Relaxed structures: R-3m BaGeF6(01-12) on P42/m La2Pd2O5(111)

2 cells of BaGeF6(01-12) on 1 of La2Pd2O5(111), with [20-2-1] along [01-1]; the film is strained by +0.9% and −1.9% in the plane and +0.1% along its normal. The learned potential PET-MAD placed the film on the substrate, for up to three pairs of terminations. DFT then relaxed up to 6 Å on each side of the interface, with the rest of the substrate held and the rest of the film rigid, and the same atoms of each slab alone.

The interface (12 Ba, 72 F, 12 Ge, 28 La, 70 O and 28 Pd atoms), relaxed in r2SCAN+rVV10:
222
Lattice="8.7221 0 0 -3.6094 7.9402 0 0 0 57.6" pbc="T T F"
O 2.802 5.791 6.698
Pd 4.208 4.443 6.947
O 5.643 3.039 7.093
O 8.484 0.263 7.35
Pd 0.96 5.567 7.348
La -0.772 2.573 7.667
O -0.981 5.249 7.784
La -1.779 7.686 7.923
O 1.832 2.181 8.105
O 0.895 7.363 8.445
La 4.401 1.968 8.729
La 3.405 7.009 8.686
O 3.735 4.332 8.914
O 6.673 1.37 9.178
Pd 1.823 3.843 9.3
O 5.803 6.361 9.588
Pd -1.403 4.967 9.736
O -0.077 3.438 9.904
O 2.731 0.411 10.241
Pd 0.525 6.916 10.413
O 1.975 5.474 10.55
Pd -2.762 7.912 10.883
O 4.819 2.516 10.986
La 4.443 4.841 11.311
O 4.051 7.467 11.349
La 7.063 1.944 11.4
O -1.814 4.572 11.699
O 0.91 1.63 12.07
La 0.759 4.247 12.347
La 3.365 1.37 12.444
O 0.151 6.668 12.428
O 3.008 3.679 12.781
Pd -1.77 6.217 12.911
O 5.81 0.726 13.19
Pd 3.687 7.253 13.338
O 5.052 5.764 13.548
O -0.84 2.756 13.821
Pd 0.525 1.267 14.031
O -1.598 7.794 14.179
Pd 5.982 2.303 14.458
O 1.204 4.841 14.588
O 4.061 1.853 14.941
La 0.847 7.15 14.925
La 3.453 4.273 15.022
O 3.302 6.891 15.299
O 6.023 3.954 15.683
O 0.151 1.052 16.04
La -2.851 6.571 15.96
La -0.245 3.694 16.057
O -0.601 6.003 16.394
Pd 6.952 0.601 16.523
O 2.201 3.05 16.803
Pd 3.687 1.637 16.951
O 5.052 0.148 17.161
O 4.273 5.08 17.434
Pd 5.638 3.591 17.644
O 7.124 2.178 17.792
Pd 2.372 4.628 18.071
O -2.406 7.165 18.201
La 0.847 1.534 18.537
O 0.451 4.177 18.554
La -0.156 6.597 18.635
O 3.302 1.274 18.912
O 2.413 6.278 19.295
La 5.871 0.955 19.572
O 5.264 3.376 19.653
La 4.868 6.018 19.67
O 8.121 0.387 20.007
Pd 3.343 2.925 20.136
O -1.408 5.374 20.416
Pd 0.077 3.961 20.564
O 1.442 2.472 20.774
O 0.664 7.404 21.047
Pd 2.029 5.915 21.257
O 3.514 4.502 21.405
Pd -1.237 6.952 21.684
O 6.316 1.549 21.813
La -0.156 0.981 22.248
La 5.96 3.858 22.15
O 5.564 6.501 22.167
O -0.307 3.599 22.525
O 2.413 0.662 22.908
La 2.262 3.279 23.185
La 4.868 0.402 23.283
O 1.655 5.7 23.266
O 4.512 2.711 23.62
Pd -0.266 5.249 23.749
O 3.704 7.698 24.028
Pd 5.19 6.285 24.176
O -2.167 4.796 24.386
O 0.664 1.788 24.66
Pd 2.029 0.299 24.87
O -0.095 6.826 25.017
Pd 7.485 1.335 25.297
O 2.707 3.873 25.426
O 5.564 0.885 25.78
La 2.351 6.182 25.763
La 4.957 3.305 25.861
O 4.803 5.935 26.134
O -1.17 2.986 26.49
La -1.355 5.637 26.785
O 1.648 0.108 26.88
La 1.263 2.702 26.899
O 0.891 5.04 27.23
Pd 4.854 7.571 27.377
O 3.72 2.079 27.682
Pd 5.179 0.639 27.803
O 2.97 7.134 28.02
O 5.785 4.106 28.235
Pd 7.104 2.576 28.427
O -0.114 1.152 28.71
Pd 3.903 3.708 28.912
O -1 6.266 29.027
O 1.993 3.2 29.33
La 1.323 5.644 29.453
La 2.302 0.564 29.552
O 4.783 0.196 29.759
O 3.957 5.353 30.112
O 6.582 2.311 30.31
La -2.237 4.934 30.458
La 3.839 7.829 30.463
Pd 4.713 2.05 30.821
O -0.016 4.393 30.817
O -2.735 7.271 31.147
Pd 1.448 3.148 31.225
O 2.871 1.775 31.652
F 1.879 6.357 31.979
F -0.807 1.795 32.426
F -1.69 4.246 33.032
F 5.002 0.589 33.128
F 0.92 3.392 33.282
F 3.695 7.308 33.297
Ge 1.959 6.936 33.672
Ba -2.359 7.24 33.719
Ge -0.749 2.895 33.802
Ba 3.788 2.983 33.832
F 0.265 6.423 34.047
F 2.493 5.331 34.322
F 6.395 2.337 34.468
F 0.037 1.512 34.729
F 2.744 0.841 35.217
F 5.237 4.885 35.167
F -0.543 3.857 35.31
F 2.104 7.569 35.368
F 2.171 3.065 36.178
F 4.723 7.093 36.196
F 4.484 2.104 36.431
F -1.686 6.118 36.384
Ba 1.009 5.518 36.821
Ge 5.392 5.559 36.839
Ge 2.841 1.549 36.885
Ba 7.176 1.537 36.919
F 1.206 0.984 37.348
F 3.748 4.979 37.307
F 6.056 4.022 37.509
F 3.513 0.024 37.567
F -0.042 3.354 38.3
F 2.515 7.324 38.3
F 2.985 2.263 38.526
F 5.541 6.233 38.526
F 5.59 1.619 39.261
F -0.576 5.589 39.261
F 7.903 0.689 39.457
F 1.737 4.659 39.457
Ba 1.914 0.113 39.954
Ge 6.275 0.114 39.955
Ge 0.109 4.084 39.955
Ba 4.471 4.083 39.954
F -1.52 3.513 40.455
F 1.037 7.483 40.455
F 0.797 2.577 40.646
F 3.353 6.547 40.646
F 3.403 1.931 41.383
F 5.959 5.901 41.383
F 6.429 0.839 41.609
F 0.263 4.809 41.609
F 0.312 0.196 42.344
F 2.868 4.166 42.344
F 5.182 3.236 42.54
F -0.984 7.206 42.54
Ba -0.807 2.659 43.037
Ge 3.553 2.66 43.038
Ge -2.613 6.63 43.038
Ba 1.749 6.63 43.037
F 1.925 2.089 43.538
F 4.481 6.059 43.538
F 4.241 1.154 43.729
F -1.924 5.124 43.729
F 6.847 0.507 44.465
F 0.682 4.477 44.465
F 3.708 3.386 44.691
F -2.458 7.356 44.691
F 6.345 2.758 45.436
F 0.179 6.728 45.436
F -0.075 1.793 45.646
F 2.481 5.764 45.646
Ge 7.009 1.233 46.101
Ge 0.844 5.203 46.101
Ba 2.632 1.215 46.201
Ba 5.188 5.186 46.201
F 5.368 0.685 46.604
F -0.798 4.655 46.604
F 1.49 3.685 46.81
F 4.046 7.655 46.81
F 4.055 3.025 47.685
F -2.11 6.995 47.685
F 7.173 1.945 47.777
F 1.007 5.915 47.777
F 1.133 1.369 48.54
F 3.69 5.339 48.54
F 3.397 0.26 48.717
F 5.954 4.231 48.717
Ba -0.098 3.741 49.099
Ba 2.458 7.711 49.099
Ge 4.282 3.766 49.351
Ge -1.884 7.737 49.351
F 2.55 3.448 49.747
F 5.107 7.418 49.747
F 5.003 2.207 49.925
F -1.163 6.177 49.925
F 1.995 0.604 50.864
F 4.552 4.574 50.864

The strained slab of R-3m BaGeF6(01-12) alone (12 Ba, 72 F and 12 Ge atoms), relaxed in r2SCAN+rVV10:
96
Lattice="8.7221 0 0 -3.6094 7.9402 0 0 0 32" pbc="T T F"
F -0.885 2.117 6.663
F 1.672 6.089 6.662
F 4.83 0.512 7.622
F -1.336 4.482 7.623
F 1.109 3.248 7.791
F 3.666 7.219 7.791
Ge -0.617 2.919 8.179
Ge 1.939 6.889 8.178
Ba 3.764 2.946 8.416
Ba -2.402 6.916 8.416
F 6.431 2.45 8.807
F 0.265 6.42 8.807
F -0.029 1.342 8.982
F 2.527 5.312 8.982
F 2.651 0.783 9.716
F 5.207 4.753 9.716
F -0.391 3.65 9.847
F 2.165 7.62 9.847
F 2.188 3.009 10.692
F 4.745 6.98 10.693
F 4.466 2.025 10.891
F -1.7 5.995 10.891
Ba 7.2 1.499 11.302
Ba 1.034 5.469 11.302
Ge 2.823 1.483 11.394
Ge 5.379 5.453 11.394
F 1.183 0.93 11.85
F 3.739 4.9 11.85
F 6.039 3.924 12.053
F -0.127 7.894 12.053
F -0.039 3.298 12.805
F 2.518 7.268 12.805
F 2.987 2.206 13.031
F 5.544 6.176 13.031
F 5.592 1.563 13.766
F -0.573 5.533 13.766
F 7.906 0.633 13.962
F 1.74 4.603 13.962
Ba 1.917 0.056 14.459
Ge 6.277 0.057 14.46
Ge 0.112 4.027 14.46
Ba 4.473 4.026 14.459
F -1.517 3.456 14.96
F 1.04 7.426 14.96
F 0.8 2.521 15.151
F 3.356 6.491 15.151
F 3.406 1.874 15.887
F 5.962 5.844 15.887
F 6.432 0.783 16.113
F 0.266 4.753 16.113
F 0.315 0.139 16.849
F 2.871 4.109 16.849
F 5.185 3.179 17.045
F -0.981 7.149 17.045
Ba -0.804 2.603 17.542
Ge 3.556 2.604 17.543
Ge -2.61 6.574 17.543
Ba 1.752 6.573 17.542
F 1.928 2.033 18.043
F 4.484 6.003 18.043
F 4.244 1.097 18.234
F -1.922 5.067 18.234
F 6.85 0.451 18.97
F 0.684 4.421 18.97
F 3.711 3.329 19.196
F -2.455 7.3 19.196
F 6.348 2.701 19.941
F 0.182 6.671 19.941
F -0.072 1.737 20.15
F 2.484 5.707 20.15
Ge 7.012 1.177 20.606
Ge 0.846 5.147 20.606
Ba 2.635 1.159 20.706
Ba 5.191 5.129 20.706
F 5.371 0.628 21.108
F -0.795 4.598 21.108
F 1.493 3.628 21.315
F 4.049 7.598 21.315
F 4.058 2.969 22.19
F -2.107 6.939 22.19
F 7.176 1.888 22.282
F 1.01 5.858 22.282
F 1.136 1.312 23.045
F 3.693 5.282 23.045
F 3.4 0.204 23.222
F 5.957 4.174 23.222
Ba -0.095 3.685 23.604
Ba 2.461 7.655 23.604
Ge 4.285 3.71 23.855
Ge -1.881 7.68 23.855
F 2.553 3.392 24.252
F 5.11 7.362 24.252
F 5.006 2.15 24.43
F -1.16 6.121 24.43
F 1.998 0.547 25.369
F 4.555 4.517 25.369

The interface (12 Ba, 72 F, 12 Ge, 28 La, 70 O and 28 Pd atoms), relaxed in r2SCAN+rVV10:
222
Lattice="8.7221 0 0 -3.6094 7.9402 0 0 0 57.6" pbc="T T F"
O 1.036 7.301 6.602
La 4.372 1.736 6.926
O 3.627 4.172 6.967
La 3.271 6.925 6.99
O 6.591 1.229 7.17
Pd 1.717 3.953 7.492
O 5.731 6.333 7.664
Pd -1.478 5.031 7.89
O -0.136 3.598 8.103
O 2.754 0.499 8.31
Pd 0.49 6.939 8.496
O 2.005 5.585 8.666
Pd -2.757 7.9 8.878
O 4.846 2.428 9.034
La 7.134 1.928 9.334
La 4.449 4.757 9.33
O 4.048 7.443 9.385
O -1.865 4.557 9.842
O 0.906 1.617 10.135
La 0.736 4.249 10.425
La 3.347 1.352 10.542
O 0.102 6.663 10.504
O 3.002 3.665 10.847
Pd -1.807 6.212 11.007
O 5.835 0.732 11.257
Pd 3.677 7.252 11.402
O 5.028 5.764 11.628
O -0.84 2.756 11.887
Pd 0.525 1.267 12.097
O -1.598 7.794 12.245
Pd 5.982 2.303 12.524
O 1.204 4.841 12.654
O 4.061 1.853 13.007
La 0.847 7.15 12.991
La 3.453 4.273 13.088
O 3.302 6.891 13.365
O 6.023 3.954 13.748
La -2.851 6.571 14.026
O 0.151 1.052 14.107
La -0.245 3.694 14.123
O -0.601 6.003 14.46
Pd 6.952 0.601 14.589
O 2.201 3.05 14.869
Pd 3.687 1.637 15.017
O 5.052 0.148 15.227
O 4.273 5.08 15.5
Pd 5.638 3.591 15.71
O 7.124 2.178 15.858
Pd 2.372 4.628 16.137
O -2.406 7.165 16.267
La 0.847 1.534 16.603
O 0.451 4.177 16.62
La -0.156 6.597 16.701
O 3.302 1.274 16.978
O 2.413 6.278 17.361
La 5.871 0.955 17.638
O 5.264 3.376 17.719
La 4.868 6.018 17.736
O 8.121 0.387 18.073
Pd 3.343 2.925 18.202
O -1.408 5.374 18.482
Pd 0.077 3.961 18.63
O 1.442 2.472 18.84
O 0.664 7.404 19.113
Pd 2.029 5.915 19.323
O 3.514 4.502 19.471
Pd -1.237 6.952 19.75
O 6.316 1.549 19.879
La 5.96 3.858 20.216
O 5.564 6.501 20.233
La -0.156 0.981 20.314
O -0.307 3.599 20.591
O 2.413 0.662 20.974
La 4.868 0.402 21.349
La 2.262 3.279 21.251
O 1.655 5.7 21.332
O 4.512 2.711 21.686
Pd -0.266 5.249 21.815
O 3.704 7.698 22.094
Pd 5.19 6.285 22.242
O -2.167 4.796 22.452
O 0.664 1.788 22.726
Pd 2.029 0.299 22.936
O -0.095 6.826 23.084
Pd 7.485 1.335 23.363
O 2.707 3.873 23.492
O 5.564 0.885 23.846
La 2.351 6.182 23.829
La 4.957 3.305 23.927
O 4.805 5.923 24.204
O -1.196 2.986 24.587
O 1.655 0.084 24.945
La -1.347 5.603 24.864
La 1.259 2.726 24.962
O 0.902 5.035 25.299
Pd 4.846 7.573 25.428
O 3.704 2.082 25.707
Pd 5.19 0.669 25.855
O 2.953 7.137 26.082
O 5.795 4.092 26.319
Pd 7.158 2.602 26.553
O -0.116 1.182 26.717
Pd 3.897 3.663 26.956
O -0.897 6.236 27.099
La 2.352 0.6 27.392
O 1.987 3.216 27.465
La 1.368 5.658 27.504
O 4.814 0.295 27.823
O 3.937 5.358 28.111
O 6.816 2.366 28.586
La 6.366 5.119 28.561
La 3.698 7.902 28.677
O -2.757 7.469 28.938
Pd 4.867 1.963 29.047
O 0.119 4.354 29.247
Pd 1.608 3 29.475
O 2.956 1.504 29.611
O 2.212 6.297 29.924
Pd 3.587 4.87 30.039
O 5.077 3.571 30.171
Pd 0.337 5.829 30.525
La -1.256 2.966 30.928
O -1.591 5.563 30.863
La 1.523 0.209 31.015
O 7.955 0.598 31.212
O 1.103 2.765 31.438
F 0.233 7.286 32.097
F 5.63 2.477 32.588
F 2.843 1.288 33.228
F 5.004 4.946 33.177
F -1.227 3.919 33.355
F -1.902 7.131 33.621
Ba 1.6 3.584 33.8
Ge -0.172 7.65 33.842
Ba 4.006 7.645 33.753
F 5.118 0.214 33.981
Ge 5.816 3.568 33.973
F 0.232 5.993 34.399
F 4.213 3.067 34.65
F 6.573 2.165 34.875
F 2.938 5.465 35.246
F 0.467 1.351 35.271
F 3.158 0.194 35.546
F 6.077 4.53 35.462
F -0.048 3.603 36.266
F 4.768 6.678 36.429
F 2.429 7.621 36.369
F 2.244 2.615 36.497
Ge 0.603 2.071 36.947
Ge 3.153 6.089 36.94
Ba 4.941 2.064 37.007
Ba -1.183 6.034 37.007
F 7.691 1.522 37.438
F 1.527 5.482 37.438
F 1.261 0.542 37.647
F 3.847 4.552 37.566
F 6.46 3.863 38.399
F 0.294 7.833 38.399
F 0.764 2.772 38.625
F 3.32 6.742 38.625
F 3.369 2.128 39.361
F 5.925 6.098 39.361
F 5.682 1.198 39.556
F -0.483 5.168 39.556
Ge 4.054 0.622 40.054
Ba 8.415 0.622 40.053
Ba 2.25 4.592 40.053
Ge 6.61 4.592 40.054
F 2.425 0.051 40.554
F 4.982 4.021 40.554
F 7.298 3.086 40.746
F 1.132 7.056 40.746
F 1.182 2.439 41.482
F 3.738 6.41 41.482
F 4.208 1.348 41.708
F -1.958 5.318 41.708
F 6.813 0.705 42.444
F 0.647 4.675 42.444
F 2.961 3.745 42.639
F -3.205 7.715 42.639
Ge 1.333 3.169 43.137
Ba 5.694 3.168 43.136
Ba -0.472 7.138 43.136
Ge 3.889 7.139 43.137
F -0.296 2.598 43.637
F 2.26 6.568 43.637
F 2.021 1.663 43.829
F 4.577 5.633 43.829
F 4.627 1.016 44.565
F -1.539 4.986 44.565
F 1.487 3.895 44.791
F 4.043 7.865 44.791
F 4.124 3.266 45.535
F -2.042 7.237 45.535
F 6.426 2.302 45.745
F 0.261 6.272 45.745
Ge 4.789 1.742 46.201
Ge -1.377 5.712 46.201
Ba 0.411 1.724 46.3
Ba 2.967 5.694 46.3
F 3.147 1.193 46.703
F 5.704 5.163 46.703
F 5.435 0.223 46.91
F -0.731 4.193 46.91
F 1.835 3.534 47.785
F 4.391 7.504 47.785
F 4.952 2.454 47.876
F -1.214 6.424 47.876
F 7.635 1.877 48.64
F 1.469 5.847 48.64
F 1.176 0.769 48.816
F 3.733 4.739 48.816
Ba 3.847 0.28 49.199
Ba 6.403 4.25 49.199
Ge 8.227 0.305 49.45
Ge 2.061 4.275 49.45
F 0.33 3.957 49.847
F 2.886 7.927 49.847
F 2.782 2.716 50.024
F 5.338 6.686 50.024
F -0.225 1.112 50.963
F 2.331 5.082 50.963

The interface (12 Ba, 72 F, 12 Ge, 28 La, 70 O and 28 Pd atoms), relaxed in r2SCAN+rVV10:
222
Lattice="8.7221 0 0 -3.6094 7.9402 0 0 0 60.48" pbc="T T F"
O 0.717 3.894 7.5
Pd 2.218 2.658 7.82
O 3.487 1.183 8.108
Pd 0.774 5.421 8.705
O 8.538 0.168 8.808
La -0.552 2.5 9.125
O -1.21 5.074 9.214
La -1.597 7.539 9.168
O 1.776 2.288 9.728
O 1.005 7.118 9.878
La 4.319 1.987 10.172
La 3.472 6.974 10.213
O 3.752 4.376 10.383
O 6.591 1.392 10.495
Pd 1.842 3.96 10.843
O 5.819 6.354 11.034
Pd -1.459 4.928 11.195
O -0.085 3.453 11.388
O 2.781 0.401 11.573
Pd 0.554 6.881 11.845
O 2.034 5.534 12.07
Pd -2.726 7.931 12.269
O 4.829 2.482 12.457
La 4.461 4.813 12.745
La 7.06 1.942 12.815
O 4.079 7.489 12.755
O -1.8 4.568 13.159
O 0.91 1.63 13.505
La 0.759 4.247 13.782
La 3.365 1.37 13.88
O 0.151 6.668 13.863
O 3.008 3.679 14.217
Pd -1.77 6.217 14.346
O 5.81 0.726 14.626
Pd 3.687 7.253 14.774
O 5.052 5.764 14.984
O -0.84 2.756 15.257
Pd 0.525 1.267 15.467
O -1.598 7.794 15.615
Pd 5.982 2.303 15.894
O 1.204 4.841 16.023
O 4.061 1.853 16.377
La 0.847 7.15 16.36
La 3.453 4.273 16.458
O 3.302 6.891 16.735
O 6.023 3.954 17.118
La -2.851 6.571 17.395
O 0.151 1.052 17.476
La -0.245 3.694 17.493
O -0.601 6.003 17.83
Pd 6.952 0.601 17.959
O 2.201 3.05 18.238
Pd 3.687 1.637 18.386
O 5.052 0.148 18.596
O 4.273 5.08 18.87
Pd 5.638 3.591 19.08
O 7.124 2.178 19.228
Pd 2.372 4.628 19.507
O -2.406 7.165 19.636
La 0.847 1.534 19.973
O 0.451 4.177 19.99
La -0.156 6.597 20.071
O 3.302 1.274 20.348
O 2.413 6.278 20.731
La 5.871 0.955 21.008
O 5.264 3.376 21.089
La 4.868 6.018 21.106
O 8.121 0.387 21.443
Pd 3.343 2.925 21.572
O -1.408 5.374 21.851
Pd 0.077 3.961 21.999
O 1.442 2.472 22.209
O 0.664 7.404 22.482
Pd 2.029 5.915 22.692
O 3.514 4.502 22.84
Pd -1.237 6.952 23.12
O 6.316 1.549 23.249
La 5.96 3.858 23.586
O 5.564 6.501 23.603
La -0.156 0.981 23.684
O -0.307 3.599 23.961
O 2.413 0.662 24.344
La 2.262 3.279 24.621
La 4.868 0.402 24.718
O 1.655 5.7 24.702
O 4.512 2.711 25.055
Pd -0.266 5.249 25.185
O 3.704 7.698 25.464
Pd 5.19 6.285 25.612
O -2.167 4.796 25.822
O 0.664 1.788 26.095
Pd 2.029 0.299 26.305
O -0.095 6.826 26.453
Pd 7.485 1.335 26.733
O 2.707 3.873 26.862
O 5.564 0.885 27.215
La 2.351 6.182 27.199
La 4.957 3.305 27.296
O 4.798 5.927 27.579
O -1.201 2.984 27.94
La -1.348 5.609 28.242
O 1.64 0.066 28.341
La 1.258 2.724 28.324
O 0.882 5.055 28.621
Pd 4.826 7.563 28.827
O 3.679 2.045 29.01
Pd 5.164 0.7 29.236
O 2.919 7.157 29.512
O 5.796 4.122 29.696
Pd 7.147 2.633 29.897
O -0.105 1.204 30.067
Pd 3.865 3.615 30.241
O -0.878 6.155 30.581
O 1.98 3.158 30.726
La 2.254 0.554 30.836
La 1.41 5.533 30.889
O 4.718 0.538 31.195
O 3.963 5.284 31.376
La 7.367 0.088 31.947
O 6.841 2.505 31.883
La 6.287 5.044 31.953
Pd 4.872 2.197 32.348
O -2.681 7.378 32.43
O 2.184 6.554 32.819
Pd 3.458 5.162 33.278
O 4.907 3.761 33.597
F 0.987 4.081 34.105
F 7.257 0.33 34.434
F -1.271 3.549 35.127
F 0.814 1.84 35.312
F 1.24 7.736 35.291
F 3.183 5.839 35.369
Ge 0.432 3.559 35.697
Ba -1.493 7.489 35.886
Ge 2.914 7.561 35.883
Ba 4.847 3.39 36.042
F 0.191 5.293 36.263
F 2.106 3.672 36.449
F 6.405 1.3 36.585
F 4.605 7.505 36.618
F 3.659 1.374 37.282
F -2.397 5.403 37.336
F -0.131 3.085 37.383
F 2.342 6.984 37.497
F 1.46 0.908 38.286
F 4.081 4.901 38.294
F -0.309 7.171 38.474
F 5.962 3.233 38.556
Ba 1.33 4.913 38.885
Ge 3.128 0.947 38.966
Ba 7.531 0.965 38.982
Ge 5.732 4.957 38.996
F 2.96 2.679 39.41
F 5.536 6.675 39.47
F 4.802 0.995 39.612
F -1.331 5.008 39.692
F 0.32 2.832 40.401
F 2.877 6.802 40.401
F 2.566 0.529 40.627
F 5.122 4.499 40.627
F 6.786 2.394 41.362
F 0.62 6.364 41.362
F -0.132 0.672 41.558
F 2.424 4.643 41.558
Ge -0.282 2.393 42.056
Ba 4.08 2.393 42.055
Ba -2.085 6.363 42.055
Ge 2.275 6.364 42.056
F 5.73 0.142 42.556
F -0.436 4.112 42.556
F 1.374 2.39 42.747
F 3.931 6.361 42.747
F 3.041 0.286 43.483
F 5.598 4.256 43.483
F -0.879 1.952 43.709
F 1.678 5.923 43.709
F 3.342 3.817 44.445
F -2.824 7.787 44.445
F 5.146 2.096 44.641
F -1.02 6.066 44.641
Ba 0.636 3.817 45.138
Ge 4.996 3.817 45.139
Ge -1.17 7.787 45.139
Ba 3.192 7.787 45.138
F 2.286 1.565 45.639
F 4.842 5.536 45.639
F 6.652 3.814 45.83
F 0.486 7.784 45.83
F -0.403 1.709 46.566
F 2.153 5.679 46.566
F 4.399 3.376 46.792
F -1.767 7.346 46.792
F 6.062 1.235 47.536
F -0.103 5.205 47.536
F 1.727 3.509 47.746
F 4.284 7.479 47.746
Ge 7.725 1.261 48.202
Ge 1.559 5.231 48.202
Ba 3.374 1.283 48.302
Ba 5.93 5.253 48.302
F -1.177 2.982 48.704
F 1.38 6.952 48.704
F 0.653 1.301 48.911
F 3.209 5.272 48.911
F 4.871 3.209 49.786
F -1.294 7.179 49.786
F 7.145 0.818 49.878
F 0.979 4.788 49.878
F 2.614 2.584 50.641
F 5.17 6.554 50.641
F 4.56 0.982 50.818
F -1.606 4.952 50.818
Ba -0.056 2.724 51.2
Ba 2.501 6.694 51.2
Ge 4.29 2.696 51.452
Ge -1.875 6.666 51.452
F 1.307 0.434 51.848
F 3.863 4.404 51.848
F 6.009 2.685 52.026
F -0.157 6.655 52.026
F 3.667 2.116 52.965
F -2.499 6.086 52.965
